Relaxed point defects in Mg5Te4Se (P3m1)

Each is one defect in a periodic cell, named by the atoms that it adds and removes. Nearby atoms may have rearranged, and its site needn't be the most stable one. Unless it was free, the lattice is the bulk crystal's, which may come from another functional.

In in place of one Mg atom (InMg39Se8Te32, charge +1), loosely relaxed in HSE06:
80
Lattice="8.9805 0 0 4.4902 7.7773 0 0 0 36.4915" pbc="T T T"
Mg 0.013 0.009 0.125
Mg 4.502 0.013 0.081
Mg 6.749 3.9 0.126
Mg 11.22 3.892 0.121
Se 4.502 2.617 0.615
Se 8.988 2.599 0.629
Se 6.752 6.496 0.628
Se 11.245 6.491 0.617
Mg 4.482 2.589 3.214
Mg 8.97 2.582 3.232
Mg 6.732 6.477 3.224
Mg 11.217 6.475 3.215
Te 6.723 3.88 4.137
Te 11.213 3.88 4.134
Te 8.972 7.772 4.135
Te 13.46 7.763 4.139
Mg 0.01 0.008 6.981
Mg 4.501 0.01 6.976
Mg 2.256 3.898 6.977
Mg 6.745 3.898 6.979
Se 4.505 2.606 7.555
Se 8.996 2.606 7.554
Se 6.751 6.494 7.554
Se 11.24 6.494 7.555
Mg 4.477 2.579 10.141
Mg 8.967 2.579 10.14
Mg 6.723 6.467 10.14
Mg 11.212 6.467 10.141
Te 6.719 3.872 11.093
Te 11.209 3.872 11.094
Te 8.964 7.761 11.094
Te 13.454 7.761 11.093
Mg 0.013 0.017 13.905
Mg 4.503 0.015 13.905
Mg 2.258 3.904 13.905
Mg 6.747 3.906 13.905
Te 4.506 2.61 14.858
Te 8.995 2.613 14.858
Te 6.75 6.5 14.858
Te 11.242 6.5 14.857
Mg 4.473 2.576 17.652
Mg 8.963 2.577 17.652
Mg 6.72 6.467 17.653
Mg 11.207 6.467 17.652
Te 6.715 3.871 18.625
Te 11.205 3.871 18.625
Te 8.961 7.76 18.632
Te 13.451 7.76 18.626
Mg 0.015 0.015 21.402
Mg 4.507 0.017 21.41
Mg 2.261 3.906 21.4
Mg 6.748 3.907 21.401
Te 4.507 2.615 22.397
Te 8.998 2.613 22.392
Te 6.752 6.5 22.396
Te 11.246 6.498 22.398
Mg 8.963 2.576 25.149
Mg 4.471 2.582 25.157
Mg 6.717 6.464 25.156
Mg 11.212 6.46 25.158
Te 8.964 7.762 26.143
Te 6.719 3.868 26.172
Te 11.199 3.866 26.18
Te 13.451 7.763 26.171
Mg 4.51 0.014 28.885
Mg 2.3 3.922 28.928
Mg 6.707 3.917 28.918
Mg 4.502 7.739 28.917
Te 4.509 2.591 29.946
Te 8.992 2.598 29.941
Te 6.767 6.5 29.921
Te 11.231 6.502 29.941
In 8.932 2.544 32.728
Mg 4.467 2.555 32.701
Mg 6.817 6.516 32.665
Mg 11.174 6.478 32.694
Te 4.502 0.009 33.744
Te 6.705 3.92 33.72
Te 11.187 3.867 33.727
Te 4.506 7.707 33.718

In in place of one Mg atom (InMg39Se8Te32, atomic moments summing to 0.6 μB), relaxed in HSE06:
80
Lattice="8.9805 0 0 4.4902 7.7773 0 0 0 36.4915" pbc="T T T"
Mg 0.042 0.04 0.033
Mg 4.531 0.031 0.018
Mg 2.32 3.94 0.08
Mg 6.766 3.931 0.057
Se 9.034 2.644 0.647
Se 4.549 2.61 0.685
Se 6.784 6.531 0.663
Se 11.27 6.541 0.674
Mg 4.519 2.595 3.244
Mg 9.004 2.615 3.21
Mg 6.758 6.504 3.226
Mg 11.247 6.511 3.235
Te 0.022 0.025 4.188
Te 4.506 0.006 4.209
Te 2.267 3.906 4.179
Te 6.758 3.906 4.185
Mg 0.038 0.034 6.982
Mg 4.526 0.03 6.997
Mg 2.281 3.921 6.971
Mg 6.773 3.922 6.979
Se 4.53 2.631 7.607
Se 9.023 2.631 7.605
Se 6.774 6.516 7.611
Se 11.268 6.515 7.609
Mg 4.492 2.597 10.167
Mg 8.988 2.599 10.165
Mg 6.74 6.485 10.17
Mg 11.229 6.482 10.169
Te 4.491 0.001 11.139
Te 8.98 0.002 11.129
Te 2.245 3.889 11.142
Te 6.736 3.888 11.129
Mg 0.018 0.026 13.917
Mg 4.512 0.027 13.931
Mg 2.265 3.915 13.932
Mg 6.753 3.915 13.918
Te 4.514 2.622 14.884
Te 8.998 2.621 14.875
Te 6.754 6.51 14.874
Te 11.251 6.51 14.883
Mg 4.474 2.578 17.674
Mg 8.956 2.572 17.663
Mg 6.707 6.459 17.662
Mg 11.213 6.462 17.673
Te 6.716 3.868 18.636
Te 11.198 3.864 18.621
Te 8.954 7.751 18.604
Te 13.45 7.76 18.637
Mg 8.977 0.007 21.429
Mg 6.746 3.874 21.427
Mg 11.205 3.869 21.411
Mg 8.971 7.764 21.387
Te 4.486 2.579 22.344
Te 11.216 6.472 22.345
Te 8.98 2.586 22.425
Te 6.738 6.477 22.366
Mg 4.438 2.535 25.124
Mg 6.718 6.44 25.146
Mg 11.162 6.431 25.126
Mg 8.939 2.537 25.233
Te 6.66 3.848 26.092
Te 11.201 3.851 26.114
Te 4.443 7.682 26.085
Te 8.943 7.737 26.15
Mg 2.271 3.886 28.897
Mg 6.682 3.889 28.872
Mg 4.48 7.685 28.864
Mg 8.99 7.77 28.947
Te 8.964 2.55 29.61
Te 4.486 2.584 29.942
Te 6.741 6.464 29.896
Te 11.225 6.457 29.937
In 9.004 2.667 32.61
Mg 4.5 2.58 32.742
Mg 6.735 6.498 32.698
Mg 11.244 6.491 32.738
Te 4.496 7.75 33.729
Te 8.982 7.763 33.701
Te 6.643 3.948 33.761
Te 2.377 3.955 33.794

In in place of one Mg atom (InMg39Se8Te32, charge -1), relaxed in HSE06:
80
Lattice="8.9805 0 0 4.4902 7.7773 0 0 0 36.4915" pbc="T T T"
Mg 2.338 3.95 0.133
Se 6.755 6.528 0.645
Se 4.574 2.58 0.731
Se 9.033 2.654 0.673
Se 11.282 6.578 0.708
Mg 8.97 2.594 3.206
Mg 6.708 6.478 3.185
Mg 11.232 6.51 3.236
Mg 4.511 2.553 3.257
Te 8.982 0.01 4.24
Te 2.248 3.887 4.195
Te 6.732 3.894 4.23
Te 8.953 7.737 4.234
Mg 0.022 0.021 7.005
Mg 4.505 0.01 6.992
Mg 2.267 3.908 6.966
Mg 6.756 3.911 6.996
Se 4.511 2.61 7.645
Se 9.01 2.621 7.648
Se 6.759 6.503 7.662
Se 11.248 6.5 7.65
Mg 4.481 2.582 10.197
Mg 8.983 2.596 10.198
Mg 6.739 6.482 10.21
Mg 11.214 6.474 10.201
Te 2.242 3.882 11.185
Te 6.726 3.88 11.161
Te 8.977 7.773 11.199
Te 13.461 7.774 11.159
Mg 0.02 0.02 13.945
Mg 6.747 3.916 13.947
Mg 4.512 0.025 13.999
Mg 2.268 3.915 13.973
Te 4.517 2.63 14.918
Te 8.995 2.616 14.882
Te 6.746 6.503 14.906
Te 11.261 6.507 14.915
Mg 4.485 2.607 17.725
Mg 8.951 2.57 17.677
Mg 6.686 6.45 17.715
Mg 11.244 6.462 17.722
Te 8.957 7.756 18.537
Te 11.185 3.86 18.624
Te 8.965 0.004 18.689
Te 6.734 3.865 18.681
Mg 8.973 7.77 21.327
Mg 11.118 3.828 21.45
Mg 8.978 0.107 21.529
Mg 6.824 3.837 21.517
Te 4.474 2.582 22.235
Te 11.207 6.472 22.247
Te 6.752 6.491 22.289
Te 8.987 2.603 22.658
Mg 4.385 2.507 25.023
Mg 11.098 6.396 25.031
Mg 6.776 6.466 25.066
Mg 8.882 2.494 25.895
Te 4.424 7.519 25.927
Te 6.521 3.906 25.958
Te 2.267 3.874 26.077
Te 8.955 7.75 26.15
Mg 4.406 7.494 28.738
Mg 6.502 3.881 28.771
Te 8.825 2.443 28.862
Mg 11.176 3.832 28.906
Mg 8.953 7.735 28.987
Te 6.69 6.415 29.878
Te 4.399 2.546 30.013
Te 11.17 6.385 29.996
In 9.38 3.07 32.139
Mg 4.643 2.603 32.842
Mg 6.673 6.492 32.755
Mg 11.419 6.587 32.824
Te 9.077 0.325 33.609
Te 6.885 3.9 33.694
Te 9.031 7.734 33.688
Te 2.649 4.096 33.946
Mg 0.041 0.07 36.363
Mg 6.76 3.925 36.435
Mg 4.526 0.017 36.468

B in place of one Mg atom (BMg39Se8Te32, charge +1), relaxed in r2SCAN+rVV10:
80
Lattice="8.9805 0 0 4.4902 7.7773 0 0 0 36.4915" pbc="T T T"
Mg 4.5 0.01 0.102
Se 4.508 2.66 0.466
Se 6.709 6.47 0.489
Se 11.286 6.473 0.473
Se 8.998 2.605 0.632
Mg 4.481 2.624 3.082
Mg 6.691 6.453 3.098
Mg 11.25 6.453 3.087
Mg 8.961 2.575 3.224
Te 8.969 7.768 3.952
Te 2.24 3.88 4.075
Te 6.705 3.883 4.099
Te 4.474 7.745 4.106
Mg 4.502 0.009 6.846
Mg 0.01 0.001 6.943
Mg 2.259 3.899 6.919
Mg 6.739 3.898 6.938
Se 4.501 2.591 7.51
Se 8.997 2.606 7.518
Se 6.768 6.502 7.511
Se 11.227 6.497 7.51
Mg 4.479 2.569 10.101
Mg 8.974 2.583 10.108
Mg 6.738 6.476 10.102
Mg 11.206 6.473 10.101
Te 6.719 3.877 11.068
Te 11.217 3.875 11.074
Te 8.969 7.763 11.095
Te 13.458 7.76 11.068
Mg 0.016 0.018 13.89
Mg 4.507 0.019 13.907
Mg 2.261 3.908 13.893
Mg 6.75 3.908 13.89
Te 4.508 2.615 14.877
Te 8.998 2.613 14.868
Te 6.753 6.502 14.874
Te 11.245 6.501 14.877
Mg 4.476 2.577 17.679
Mg 8.968 2.582 17.673
Mg 6.73 6.475 17.677
Mg 11.207 6.472 17.678
Te 6.72 3.878 18.664
Te 11.21 3.876 18.671
Te 8.966 7.765 18.698
Te 13.456 7.763 18.662
Mg 0.015 0.005 21.446
Mg 6.743 3.912 21.449
Mg 4.51 0.021 21.497
Mg 2.268 3.908 21.457
Te 8.997 2.609 22.44
Te 4.511 2.626 22.494
Te 6.746 6.498 22.484
Te 11.256 6.493 22.492
Mg 8.968 2.581 25.2
Mg 4.484 2.603 25.271
Mg 6.695 6.454 25.263
Mg 11.24 6.459 25.269
Te 8.964 7.757 26.181
Te 8.967 0.024 26.318
Te 6.753 3.858 26.316
Te 11.185 3.858 26.293
Mg 4.503 0.012 28.918
Mg 0.027 0.02 29.088
Mg 6.768 3.907 29.087
Mg 11.21 3.885 29.064
Te 4.503 2.592 29.955
Te 6.78 6.511 30.003
Te 11.226 6.5 29.96
Te 8.992 2.601 30.383
Mg 4.474 2.465 32.692
B 8.98 2.595 32.717
Mg 6.743 6.481 32.746
Mg 11.125 6.517 32.698
Te 8.936 0.362 33.541
Te 7.026 3.658 33.54
Te 10.902 3.69 33.527
Te 8.936 7.739 33.781
Mg 8.991 0.076 36.437
Mg 6.807 3.863 36.437
Mg 11.177 3.865 36.433

B in place of one Mg atom (BMg39Se8Te32, charge -1), relaxed in r2SCAN+rVV10:
80
Lattice="8.9805 0 0 4.4902 7.7773 0 0 0 36.4915" pbc="T T T"
Mg 4.491 0.002 0.044
Mg 8.98 0.002 0.047
Mg 6.734 3.889 0.045
Mg 11.226 3.891 0.044
Se 4.49 2.595 0.677
Se 8.983 2.597 0.677
Se 6.738 6.485 0.675
Se 11.227 6.484 0.676
Mg 4.478 2.583 3.275
Mg 8.97 2.579 3.274
Mg 6.723 6.471 3.272
Mg 11.217 6.474 3.272
Te 6.724 3.876 4.24
Te 11.211 3.88 4.24
Te 8.969 7.766 4.243
Te 13.46 7.765 4.247
Mg 4.496 0.007 7.089
Mg 8.984 0.011 7.11
Mg 6.743 3.904 7.087
Mg 11.226 3.907 7.087
Se 4.497 2.609 7.638
Se 8.989 2.606 7.643
Se 6.741 6.498 7.651
Se 11.235 6.499 7.66
Mg 8.955 2.513 10.241
Mg 4.463 2.588 10.236
Mg 6.648 6.513 10.251
Mg 11.26 6.511 10.267
Te 6.721 3.888 11.127
Te 11.179 3.885 11.125
Te 8.947 7.758 11.126
Te 13.446 7.774 11.344
B 13.422 7.739 13.911
Mg 11.156 3.935 13.961
Mg 6.83 3.966 13.956
Mg 8.966 7.775 13.963
Te 9.021 2.353 14.698
Te 11.298 6.577 14.717
Te 6.572 6.674 14.699
Te 4.511 2.659 14.812
Mg 8.961 2.535 17.464
Mg 6.701 6.506 17.456
Mg 11.128 6.453 17.46
Mg 4.47 2.609 17.569
Te 6.742 3.903 18.51
Te 11.172 3.871 18.541
Te 13.407 7.73 18.545
Te 4.437 0.012 18.555
Mg 4.501 0.039 21.314
Mg 8.984 0.013 21.297
Mg 6.759 3.924 21.279
Mg 11.232 3.912 21.301
Te 4.512 2.635 22.32
Te 8.991 2.61 22.32
Te 6.75 6.51 22.326
Te 11.229 6.502 22.333
Mg 4.479 2.587 25.097
Mg 8.96 2.577 25.097
Mg 6.714 6.47 25.102
Mg 11.202 6.464 25.108
Te 6.722 3.879 26.119
Te 11.206 3.868 26.113
Te 8.958 7.771 26.112
Te 13.446 7.762 26.118
Mg 0.012 0.018 28.913
Mg 4.504 0.021 28.907
Mg 2.258 3.904 28.908
Mg 6.749 3.909 28.914
Te 4.505 2.612 29.915
Te 8.995 2.611 29.916
Te 6.752 6.503 29.915
Te 11.238 6.498 29.912
Mg 4.476 2.579 32.723
Mg 8.968 2.578 32.723
Mg 6.723 6.469 32.722
Mg 11.212 6.469 32.72
Te 6.72 3.873 33.704
Te 11.208 3.875 33.705
Te 8.964 7.762 33.706
Te 13.455 7.76 33.707

B in place of one Mg atom (BMg39Se8Te32, atomic moments summing to 0.4 μB), loosely relaxed in r2SCAN+rVV10:
80
Lattice="8.9805 0 0 4.4902 7.7773 0 0 0 36.4915" pbc="T T T"
Mg 0.002 0.001 0.007
Mg 4.492 0.003 -0.002
Mg 2.248 3.889 -0.001
Mg 6.735 3.889 0.003
Se 4.495 2.597 0.678
Se 8.988 2.601 0.66
Se 6.745 6.486 0.661
Se 11.229 6.485 0.663
Mg 8.965 2.587 3.232
Mg 6.73 6.459 3.232
Mg 11.196 6.456 3.235
Mg 4.469 2.571 3.258
Te 6.719 3.871 4.24
Te 13.449 7.756 4.191
Te 11.2 3.871 4.257
Te 8.96 7.749 4.261
Mg 0.018 0.012 6.98
Mg 4.508 0.004 7.076
Mg 2.256 3.906 7.072
Mg 6.753 3.901 7.055
Se 4.512 2.609 7.661
Se 8.999 2.578 7.714
Se 6.728 6.51 7.718
Se 11.282 6.518 7.728
Mg 4.492 2.586 10.219
Mg 8.98 2.554 10.288
Mg 6.706 6.496 10.294
Mg 11.269 6.503 10.307
Te 2.244 3.881 11.169
Te 6.73 3.881 11.179
Te 8.979 7.772 11.175
Te 0.01 0.003 11.537
B 0.023 0 13.919
Mg 6.797 3.926 13.96
Mg 11.224 3.923 13.959
Mg 9.006 7.773 13.971
Te 9.037 2.264 14.699
Te 11.475 6.646 14.679
Te 6.505 6.695 14.689
Te 4.527 2.629 14.866
Mg 8.978 2.497 17.529
Mg 6.676 6.511 17.513
Mg 11.23 6.485 17.486
Mg 4.482 2.587 17.636
Te 6.764 3.896 18.486
Te 11.177 3.889 18.498
Te 8.961 7.736 18.504
Te 13.436 7.736 18.605
Mg 4.505 0.002 21.313
Mg 6.764 3.908 21.299
Mg 11.229 3.91 21.309
Mg 0.018 0.013 21.39
Te 4.509 2.611 22.275
Te 8.999 2.621 22.33
Te 6.766 6.487 22.33
Te 11.234 6.492 22.327
Mg 4.476 2.58 25.087
Mg 8.965 2.582 25.13
Mg 6.725 6.463 25.131
Mg 11.203 6.464 25.129
Te 2.234 3.867 26.104
Te 6.71 3.867 26.107
Te 8.96 7.772 26.105
Te 13.451 7.759 26.103
Mg 0.009 0.013 28.908
Mg 4.499 0.017 28.911
Mg 2.256 3.9 28.91
Mg 6.742 3.901 28.911
Te 4.503 2.609 29.901
Te 8.992 2.608 29.897
Te 6.747 6.498 29.897
Te 11.238 6.497 29.896
Mg 4.472 2.577 32.704
Mg 8.961 2.576 32.703
Mg 6.715 6.466 32.703
Mg 11.208 6.466 32.702
Te 6.714 3.871 33.687
Te 11.205 3.871 33.684
Te 8.96 7.76 33.683
Te 13.449 7.76 33.688

B in place of one Mg atom (BMg39Se8Te32, charge +1), relaxed in HSE06:
80
Lattice="8.9805 0 0 4.4902 7.7773 0 0 0 36.4915" pbc="T T T"
Mg 4.5 0.01 0.094
Se 4.505 2.656 0.467
Se 6.708 6.469 0.489
Se 11.282 6.471 0.473
Se 8.994 2.603 0.633
Mg 4.482 2.618 3.088
Mg 6.697 6.455 3.104
Mg 11.245 6.455 3.092
Mg 8.962 2.575 3.227
Te 8.968 7.768 3.963
Te 2.241 3.88 4.073
Te 6.705 3.883 4.096
Te 4.475 7.743 4.1
Mg 0.01 0.003 6.941
Mg 4.502 0.009 6.854
Mg 2.259 3.898 6.921
Mg 6.741 3.899 6.938
Se 4.502 2.592 7.508
Se 8.996 2.605 7.516
Se 6.763 6.5 7.51
Se 11.228 6.495 7.509
Mg 4.48 2.571 10.104
Mg 8.973 2.584 10.111
Mg 6.737 6.477 10.105
Mg 11.207 6.472 10.105
Te 6.719 3.878 11.069
Te 11.217 3.875 11.076
Te 8.97 7.763 11.092
Te 13.458 7.76 11.067
Mg 0.015 0.018 13.894
Mg 4.506 0.02 13.91
Mg 2.261 3.908 13.899
Mg 6.749 3.908 13.896
Te 4.508 2.615 14.877
Te 8.998 2.613 14.869
Te 6.752 6.502 14.873
Te 11.245 6.502 14.876
Mg 4.475 2.576 17.682
Mg 8.966 2.581 17.677
Mg 6.727 6.472 17.68
Mg 11.206 6.471 17.682
Te 6.716 3.875 18.665
Te 11.209 3.875 18.671
Te 8.964 7.764 18.694
Te 13.453 7.762 18.663
Mg 0.017 0.01 21.447
Mg 6.747 3.915 21.449
Mg 4.511 0.023 21.491
Mg 2.268 3.91 21.456
Te 8.998 2.611 22.44
Te 4.514 2.628 22.484
Te 6.748 6.499 22.475
Te 11.257 6.497 22.482
Mg 8.969 2.579 25.203
Mg 4.485 2.601 25.265
Mg 6.697 6.452 25.257
Mg 11.24 6.458 25.263
Te 8.963 7.757 26.192
Te 8.97 0.02 26.321
Te 6.753 3.857 26.319
Te 11.187 3.857 26.302
Mg 4.505 0.013 28.929
Mg 0.025 0.025 29.089
Mg 6.771 3.903 29.087
Mg 11.21 3.887 29.075
Te 4.507 2.596 29.958
Te 6.776 6.509 29.999
Te 11.229 6.503 29.963
Te 8.985 2.597 30.404
Mg 4.469 2.469 32.688
B 8.989 2.6 32.726
Mg 6.747 6.483 32.739
Mg 11.126 6.509 32.694
Te 8.924 0.375 33.518
Te 7.03 3.643 33.518
Te 10.906 3.693 33.522
Te 8.944 7.742 33.778
Mg 8.99 0.077 36.427
Mg 6.806 3.863 36.427
Mg 11.175 3.864 36.429

B in place of one Mg atom (BMg39Se8Te32, atomic moments summing to 0.4 μB), relaxed in HSE06:
80
Lattice="8.9805 0 0 4.4902 7.7773 0 0 0 36.4915" pbc="T T T"
Se 4.507 2.616 0.486
Se 6.713 6.477 0.468
Se 11.259 6.49 0.479
Se 9.006 2.623 0.554
Mg 4.479 2.587 3.065
Mg 8.97 2.586 3.119
Mg 6.703 6.46 3.051
Mg 11.226 6.463 3.059
Te 8.959 7.754 4.026
Te 2.239 3.878 4.073
Te 6.712 3.88 4.075
Te 13.455 7.759 4.075
Mg 4.499 0.007 6.842
Mg 0.011 0.007 6.877
Mg 2.259 3.899 6.875
Mg 6.743 3.899 6.877
Se 4.504 2.597 7.531
Se 8.995 2.605 7.534
Se 6.754 6.496 7.533
Se 11.235 6.496 7.531
Mg 4.481 2.576 10.105
Mg 8.973 2.584 10.109
Mg 6.732 6.473 10.108
Mg 11.214 6.473 10.106
Te 6.721 3.877 11.101
Te 11.217 3.878 11.103
Te 8.97 7.764 11.112
Te 13.46 7.764 11.101
Mg 0.018 0.022 13.909
Mg 4.509 0.023 13.914
Mg 2.263 3.911 13.909
Mg 6.753 3.911 13.908
Te 4.51 2.617 14.894
Te 9.001 2.617 14.891
Te 6.756 6.506 14.894
Te 11.245 6.505 14.895
Mg 4.478 2.58 17.701
Mg 8.968 2.583 17.699
Mg 6.729 6.476 17.701
Mg 11.21 6.474 17.701
Te 6.719 3.879 18.68
Te 11.211 3.877 18.684
Te 8.967 7.768 18.705
Te 13.456 7.764 18.68
Mg 0.016 0.009 21.484
Mg 4.51 0.022 21.518
Mg 2.268 3.91 21.488
Mg 6.743 3.912 21.484
Te 8.997 2.612 22.447
Te 4.51 2.623 22.496
Te 6.75 6.5 22.483
Te 11.252 6.497 22.491
Mg 8.971 2.582 25.242
Mg 4.477 2.594 25.31
Mg 6.702 6.456 25.297
Mg 11.229 6.456 25.305
Te 8.962 7.755 26.214
Te 8.963 0.015 26.294
Te 6.745 3.858 26.296
Te 11.187 3.858 26.302
Mg 4.498 0.008 29.002
Mg 8.986 0.04 29.108
Mg 6.772 3.879 29.113
Mg 11.19 3.869 29.124
Te 4.498 2.595 29.958
Te 6.752 6.498 29.972
Te 11.229 6.491 29.958
Te 8.974 2.59 30.342
B 8.969 2.596 32.72
Mg 11.235 6.444 32.747
Mg 4.467 2.606 32.753
Mg 6.67 6.441 32.752
Te 8.921 0.333 33.473
Te 6.973 3.668 33.467
Te 10.984 3.733 33.468
Te 8.946 7.743 33.628
Mg 8.978 0.068 36.309
Mg 2.249 3.89 36.278
Mg 6.773 3.864 36.299
Mg 4.493 0.002 36.396

B in place of one Mg atom (BMg39Se8Te32, charge -1), relaxed in HSE06:
80
Lattice="8.9805 0 0 4.4902 7.7773 0 0 0 36.4915" pbc="T T T"
Se 4.529 2.576 0.529
Se 9.029 2.617 0.525
Se 6.738 6.473 0.489
Se 11.256 6.497 0.516
Mg 6.715 6.448 3.035
Mg 4.483 2.557 3.066
Mg 8.981 2.577 3.055
Mg 11.219 6.461 3.056
Te 2.243 3.869 4.093
Te 6.724 3.86 4.088
Te 8.959 7.737 4.088
Te 4.481 7.757 4.086
Mg 0.023 0.012 6.857
Mg 4.509 0.007 6.858
Mg 2.272 3.902 6.861
Mg 6.758 3.9 6.857
Se 4.518 2.605 7.567
Se 9.008 2.608 7.567
Se 6.757 6.493 7.567
Se 11.252 6.497 7.568
Mg 4.486 2.582 10.124
Mg 8.975 2.583 10.123
Mg 6.728 6.47 10.124
Mg 11.221 6.472 10.124
Te 2.237 3.876 11.137
Te 6.727 3.876 11.138
Te 8.971 7.765 11.135
Te 13.463 7.767 11.139
Mg 0.019 0.026 13.934
Mg 4.509 0.025 13.931
Mg 2.264 3.914 13.933
Mg 6.755 3.914 13.934
Te 4.512 2.62 14.918
Te 9.003 2.621 14.92
Te 6.757 6.509 14.918
Te 11.247 6.509 14.918
Mg 4.477 2.579 17.727
Mg 8.964 2.578 17.73
Mg 6.722 6.469 17.728
Mg 11.21 6.468 17.727
Te 6.718 3.874 18.695
Te 11.208 3.872 18.691
Te 8.963 7.762 18.697
Te 13.453 7.76 18.693
Mg 0.012 0.012 21.515
Mg 4.503 0.015 21.522
Mg 2.26 3.904 21.513
Mg 6.747 3.903 21.518
Te 4.505 2.611 22.468
Te 8.999 2.609 22.451
Te 6.749 6.497 22.464
Te 11.242 6.497 22.466
Mg 4.477 2.572 25.31
Mg 8.979 2.571 25.286
Mg 6.72 6.451 25.303
Mg 11.215 6.451 25.307
Te 6.733 3.852 26.229
Te 11.206 3.857 26.25
Te 8.964 7.748 26.22
Te 13.455 7.759 26.224
Mg 9.015 0.064 29.074
Mg 6.83 3.85 29.08
Mg 11.19 3.845 29.109
Mg 9.014 7.774 29.066
Te 4.528 2.606 29.923
Te 6.762 6.473 29.938
Te 11.276 6.473 29.928
Te 9.005 2.58 30.191
B 9.038 2.632 32.743
Mg 4.511 2.611 32.757
Mg 6.622 6.389 32.761
Mg 11.312 6.432 32.759
Te 8.939 0.253 33.476
Te 6.913 3.686 33.479
Te 11.149 3.793 33.489
Te 8.953 7.706 33.563
Mg 8.989 0.029 36.234
Mg 2.322 3.908 36.231
Mg 6.756 3.864 36.232
Mg 8.995 7.766 36.317

Mn in place of one Mg atom (Mg39MnSe8Te32, charge +1, atomic moments summing to 3.8 μB), relaxed in r2SCAN+rVV10:
80
Lattice="8.9805 0 0 4.4902 7.7773 0 0 0 36.4915" pbc="T T T"
Mg 0.02 0.022 0.034
Mg 6.761 3.903 0.042
Mg 4.506 0.014 0.064
Mg 11.229 3.897 0.083
Se 4.515 2.623 0.594
Se 8.998 2.609 0.628
Se 6.75 6.496 0.598
Se 11.258 6.498 0.594
Mg 4.49 2.6 3.177
Mg 8.971 2.585 3.206
Mg 6.722 6.474 3.178
Mg 11.232 6.478 3.177
Te 6.725 3.885 4.137
Te 11.219 3.884 4.124
Te 4.483 7.766 4.14
Te 8.972 7.772 4.098
Mg 4.501 0.01 6.921
Mg 2.257 3.899 6.941
Mg 0.011 0.009 6.953
Mg 6.746 3.9 6.951
Se 4.505 2.603 7.551
Se 8.998 2.608 7.556
Se 6.756 6.498 7.555
Se 11.237 6.497 7.551
Mg 4.473 2.576 10.119
Mg 8.967 2.58 10.123
Mg 6.724 6.47 10.122
Mg 11.207 6.468 10.119
Te 6.716 3.873 11.095
Te 11.209 3.875 11.101
Te 8.964 7.763 11.104
Te 13.452 7.76 11.095
Mg 0.017 0.023 13.887
Mg 4.507 0.024 13.892
Mg 2.262 3.913 13.891
Mg 6.751 3.913 13.887
Te 4.507 2.618 14.874
Te 8.997 2.617 14.869
Te 6.753 6.506 14.872
Te 11.243 6.506 14.873
Mg 4.469 2.575 17.659
Mg 8.96 2.575 17.656
Mg 6.718 6.466 17.659
Mg 11.203 6.466 17.659
Te 6.715 3.873 18.641
Te 11.204 3.873 18.644
Te 13.451 7.76 18.641
Te 8.961 7.762 18.653
Mg 0.018 0.013 21.424
Mg 4.51 0.021 21.439
Mg 2.263 3.907 21.427
Mg 6.75 3.908 21.424
Te 4.509 2.617 22.423
Te 8.997 2.609 22.404
Te 6.754 6.5 22.414
Te 11.248 6.498 22.42
Mg 4.471 2.575 25.203
Mg 8.956 2.566 25.178
Mg 6.712 6.457 25.195
Mg 11.211 6.458 25.2
Te 6.722 3.864 26.195
Te 11.192 3.86 26.191
Te 8.959 7.753 26.167
Te 13.451 7.759 26.196
Mg 4.507 0.013 28.932
Mg 6.752 3.915 28.964
Mg 11.228 3.899 28.956
Mg 4.519 7.767 28.965
Te 4.499 2.605 29.925
Te 6.769 6.497 29.95
Te 11.234 6.49 29.932
Te 8.98 2.584 30.018
Mg 4.47 2.51 32.687
Mn 8.971 2.582 32.735
Mg 6.723 6.467 32.72
Mg 11.168 6.481 32.698
Te 8.965 0.024 33.682
Te 11.184 3.849 33.705
Te 6.751 3.851 33.683
Te 8.957 7.747 33.736

Mn in place of one Mg atom (Mg39MnSe8Te32, charge -1, atomic moments summing to 4 μB), loosely relaxed in r2SCAN+rVV10:
80
Lattice="8.9805 0 0 4.4902 7.7773 0 0 0 36.4915" pbc="T T T"
Se 4.506 2.606 0.577
Se 9 2.605 0.592
Se 6.749 6.491 0.572
Se 11.244 6.491 0.576
Mg 4.483 2.585 3.136
Mg 8.974 2.583 3.147
Mg 6.727 6.471 3.132
Mg 11.221 6.471 3.136
Te 6.724 3.879 4.122
Te 11.217 3.878 4.124
Te 8.969 7.764 4.116
Te 13.462 7.763 4.124
Mg 0.011 0.009 6.936
Mg 4.502 0.01 6.931
Mg 2.257 3.899 6.938
Mg 6.746 3.898 6.934
Se 4.506 2.606 7.577
Se 8.996 2.607 7.577
Se 6.751 6.495 7.573
Se 11.241 6.495 7.576
Mg 4.475 2.58 10.118
Mg 8.965 2.578 10.118
Mg 6.718 6.466 10.115
Mg 11.212 6.467 10.118
Te 6.717 3.872 11.147
Te 11.206 3.872 11.147
Te 8.961 7.76 11.141
Te 13.453 7.76 11.147
Mg 0.015 0.02 13.921
Mg 4.505 0.017 13.914
Mg 2.26 3.908 13.92
Mg 6.751 3.907 13.921
Te 4.507 2.611 14.915
Te 8.999 2.614 14.918
Te 6.754 6.503 14.917
Te 11.243 6.503 14.916
Mg 4.477 2.579 17.696
Mg 8.969 2.582 17.701
Mg 6.727 6.472 17.7
Mg 11.211 6.47 17.697
Te 6.719 3.876 18.68
Te 11.213 3.876 18.685
Te 8.968 7.766 18.689
Te 13.455 7.763 18.679
Mg 0.01 0.01 21.469
Mg 4.503 0.015 21.482
Mg 2.259 3.905 21.475
Mg 6.742 3.901 21.469
Te 8.994 2.609 22.429
Te 6.748 6.495 22.44
Te 11.242 6.498 22.449
Te 4.503 2.612 22.45
Mg 8.97 2.583 25.227
Mg 6.721 6.468 25.24
Mg 4.483 2.586 25.253
Mg 11.222 6.473 25.252
Te 6.729 3.875 26.198
Te 11.207 3.874 26.192
Te 8.964 7.762 26.188
Te 13.462 7.772 26.2
Mg 0.017 0.01 29.01
Mg 4.498 0.004 28.999
Mg 6.758 3.894 29.008
Mg 11.225 3.891 29
Te 4.504 2.603 29.919
Te 8.996 2.597 29.945
Te 6.752 6.488 29.942
Te 11.241 6.49 29.922
Mg 4.483 2.583 32.738
Mn 8.989 2.593 32.715
Mg 11.22 6.468 32.743
Mg 6.715 6.457 32.764
Te 8.963 0.022 33.644
Te 6.752 3.845 33.649
Te 11.202 3.866 33.652
Te 8.966 7.761 33.666
Mg 0.011 0.011 36.45
Mg 4.501 0.006 36.475
Mg 2.254 3.893 36.456
Mg 6.751 3.892 36.453
